Relaxed structures from a DFT study of interstitial H in a stack of amorphous SiO2 between TaN(001) electrodes with 4.0 more O per nm²

They can include metastable forms and reference structures, such as a clean host or a free molecule. Learned potentials proposed many of the starting structures, and made any amorphous part.

A periodic cell (N65O104Si47Ta65), relaxed in HSE06:
281
Lattice="11.2093 0 0 0 11.2093 0 0.1542 0.5646 28.8184" pbc="T T T"
N 4.26 1.587 0.035
Ta 3.745 3.74 0.032
N 9.394 9.274 0.009
N 6.915 11.13 0.006
N 11.192 0.73 0.1
N 8.644 2.369 0.092
Ta 10.813 2.971 0.075
N 1.7 3.2 0.052
N 5.972 4.213 0.104
N 3.389 5.99 0.135
N 7.707 6.814 0.135
Ta 9.904 7.239 0.075
N 0.876 7.593 0.106
Ta 7.147 8.926 0.128
Ta 2.154 0.961 0.211
N 10.296 5.061 0.174
Ta 9.089 0.151 0.278
N 8.192 4.698 1.626
Ta 5.199 8.59 2.022
N 6.425 2.048 2.104
N 1.126 5.339 2.098
N 0.512 9.676 2.149
Ta 2.669 10.286 2.06
Ta 4.167 1.742 2.245
N 10.824 2.898 2.232
Ta 1.882 3.324 2.235
N 4.052 3.931 2.154
N 5.548 6.394 2.199
N 9.926 7.29 2.247
N 3.035 8.114 2.193
Ta 9.504 9.512 2.183
Ta 6.854 10.993 2.217
Ta 11.113 0.628 2.328
Ta 8.572 2.652 2.309
Ta 6.208 4.271 2.308
Ta 10.164 5.043 2.339
Ta 3.258 5.953 2.28
Ta 0.967 7.493 2.293
N 7.407 8.846 2.283
N 4.741 10.797 2.297
N 8.928 0.515 2.378
N 2.031 1.167 2.355
Ta 7.779 6.648 2.354
N 5.042 8.458 4.208
Ta 6.554 2.256 4.263
Ta 3.837 3.674 4.304
Ta 1.338 5.586 4.284
N 9.4 9.25 4.347
Ta 0.291 9.97 4.323
N 2.558 10.238 4.318
N 4.502 1.557 4.364
Ta 10.642 2.964 4.358
Ta 8.203 4.654 4.431
N 3.553 5.875 4.434
Ta 5.712 6.427 4.422
Ta 9.912 7.088 4.398
N 6.943 11.26 4.383
N 1.628 3.425 4.461
N 7.81 6.907 4.526
N 0.762 7.775 4.459
Ta 7.171 9.034 4.496
Ta 4.796 10.578 4.502
Ta 9.165 0.244 4.577
N 0.056 0.92 4.563
Ta 2.259 1.292 4.575
N 8.633 2.44 4.572
N 5.964 4.3 4.577
Ta 2.929 8.016 4.57
N 10.405 5.041 4.656
Ta 4.172 1.674 6.52
N 6.382 2.048 6.518
Ta 5.274 8.614 6.468
Ta 9.458 9.562 6.53
Ta 2.626 10.453 6.531
Ta 6.921 11.07 6.545
N 10.8 2.949 6.589
N 3.835 3.873 6.565
N 8.171 4.663 6.581
Ta 3.307 6.105 6.588
Ta 0.996 7.637 6.624
N 0.485 9.782 6.572
N 8.957 0.524 6.704
Ta 1.784 3.288 6.688
N 1.285 5.45 6.686
N 5.55 6.436 6.696
Ta 7.762 6.709 6.687
N 9.937 7.32 6.654
N 3.103 8.32 6.673
N 7.426 8.895 6.663
N 4.786 10.775 6.67
Ta 11.112 0.74 6.841
N 2.013 1.225 6.781
Ta 8.542 2.631 6.849
Ta 5.942 4.244 6.806
Ta 10.38 5.119 6.909
N 4.311 1.671 8.613
N 5.165 8.538 8.632
Ta 6.556 2.271 8.675
N 9.457 9.356 8.697
N 2.58 10.306 8.694
N 6.908 11.233 8.71
N 1.809 3.387 8.826
Ta 8.358 4.734 8.771
N 3.411 5.979 8.758
N 7.743 6.875 8.784
Ta 10.039 7.09 8.801
N 0.897 7.672 8.807
Ta 2.971 8.121 8.786
Ta 7.246 9.077 8.824
Ta 0.393 9.99 8.798
Ta 4.835 10.679 8.811
Ta 9.118 0.265 8.864
Ta 4.059 3.848 8.862
Ta 2.029 1.198 8.967
N 8.721 2.511 8.995
N 6.251 4.325 9.041
Ta 5.583 6.282 8.954
N 11.145 1.001 9.095
Ta 1.21 5.47 9.086
N 10.437 4.848 9.178
Ta 10.491 2.859 9.981
O 3.253 8.342 10.655
O 7.123 9.033 10.696
O 0.28 9.597 10.742
O 4.715 10.85 10.699
O 8.815 0.255 10.782
O 2.531 1.086 10.792
O 4.318 3.634 10.785
O 5.256 6.645 10.819
O 1.469 5.545 11.035
O 9.693 7.496 11.124
O 9.309 3.506 11.345
O 0.123 2.199 11.594
O 6.834 2.985 11.64
Si 3.729 0.466 11.687
Si 4.258 7.615 11.684
O 7.867 5.472 11.752
Si 10.653 8.776 11.79
Si 5.22 3.073 11.985
Si 8.054 3.907 12.251
Si 8.651 6.785 12.28
Si 6.738 9.057 12.265
Si 8.739 11.012 12.314
O 4.635 1.618 12.381
Si 2.084 5.674 12.537
O 5.191 8.664 12.516
O 3.255 6.799 12.647
O 9.604 9.682 12.571
O 7.242 10.523 12.796
O 3.064 10.705 12.795
O 7.611 7.836 12.889
O 0.293 8.101 12.971
O 9.494 0.963 13.141
Si 10.961 1.697 13.092
O 2.816 4.353 13.1
O 5.321 4.055 13.262
O 9.639 6.311 13.446
O 0.951 0.784 13.643
O 0.996 5.847 13.734
O 8.342 3.818 13.851
Si 11.043 6.911 13.976
Si 2.179 11.062 14.091
O 10.742 2.872 14.186
Si 4.032 4.426 14.155
O 1.526 9.792 14.882
Si 9.38 3.214 14.983
O 4.447 5.733 15.027
O 3.221 0.53 15.128
O 3.699 3.271 15.221
O 10.789 7.279 15.515
O 8.633 1.947 15.662
O 6.038 2.2 15.818
O 9.865 4.101 16.28
Si 4.701 2.874 16.412
Si 1.19 9.668 16.476
Si 7.351 1.626 16.56
Si 4.728 5.742 16.633
Si 3.394 0.356 16.724
O 10.771 9.529 16.725
O 7.138 11.239 16.736
O 8.461 7.915 16.752
Si 10.091 8.021 16.779
O 5.933 6.786 16.944
O 5.16 4.25 17.138
O 4.56 10.522 17.124
O 1.948 10.946 17.191
O 3.886 1.796 17.306
O 3.275 6.003 17.31
Si 10.671 3.758 17.664
O 0.919 4.521 17.655
Si 7.107 7.665 17.654
O 10.801 2.116 17.822
Si 6.048 10.59 17.76
O 7.426 2.296 18.053
O 10.574 7.333 18.144
O 6.492 9.089 18.062
Si 2.203 5.315 18.314
O 1.812 1.929 18.988
O 9.84 4.242 18.977
O 7.53 6.943 19.027
Si 0.322 1.361 19.073
O 6.051 11.544 19.077
O 3.032 4.25 19.223
O 1.663 6.562 19.179
O 0.38 10.974 19.341
Si 7.011 1.605 19.462
Si 0.224 7.204 19.508
Si 2.627 2.882 19.979
O 8.373 1.054 20.143
O 0.393 8.596 20.256
O 3.843 1.925 20.418
O 10.877 1.871 20.454
O 6.235 2.606 20.503
Si 9.733 4.895 20.461
O 10.669 6.191 20.473
Si 7.723 6.818 20.617
Si 0.321 10.117 20.737
O 8.202 5.294 20.833
O 1.67 3.331 21.219
O 7.531 10.087 21.152
O 8.81 7.844 21.327
O 10.12 10.542 21.423
Si 8.662 11.236 21.355
Si 5.029 2.064 21.495
O 6.5 7.544 21.484
Si 0.179 2.839 21.617
O 10.282 3.995 21.677
O 1.561 10.27 21.802
Si 7.577 8.71 21.981
O 5.836 0.903 22.3
O 8.407 0.774 22.779
O 4.139 2.663 22.751
O 0.223 2.013 22.98
Si 2.167 10.228 23.323
O 3.362 11.351 23.437
Si 6.977 1.082 23.457
O 7.635 9.195 23.507
O 2.753 8.815 23.905
Si 3.62 1.679 23.972
O 7.009 2.561 24.125
O 0.892 10.506 24.265
Si 0.679 2.257 24.497
O 6.576 11.288 24.637
O 2.227 1.919 24.724
O 0.732 3.842 24.752
O 3.93 6.669 25.011
O 8.574 7.548 24.969
O 5.045 9.125 25.023
Si 8.337 9.132 24.967
O 4.683 2.03 25.136
O 5.659 4.595 25.066
Si 3.672 8.276 25.145
O 9.616 10.112 25.078
O 10.462 5.774 25.2
Si 5.969 3.016 25.299
O 10.94 1.283 25.398
Si 11.028 10.854 25.396
Si 5.917 10.29 25.709
Si 0.257 4.773 25.956
Si 4.779 5.638 25.954
Si 9.351 6.608 25.983
O 7.318 9.529 26.237
O 8.4 5.541 26.73
O 3.077 8.539 26.658
O 6.559 2.751 26.796
O 1.267 5.693 26.847
O 5.114 11.073 26.828
O 3.947 4.645 26.935
O 5.665 6.629 26.903
O 0.335 10.407 26.854
O 10.804 3.713 26.997
O 10.053 7.636 27.009
Ta 8.186 4.913 28.51
Ta 3.204 8.703 28.56
N 5.271 8.984 28.572
N 2.682 10.71 28.623
Ta 6.618 2.631 28.712
Ta 1.422 5.959 28.741
Ta 5.796 6.963 28.784
Ta 0.508 10.342 28.759
Ta 4.917 11.125 28.794
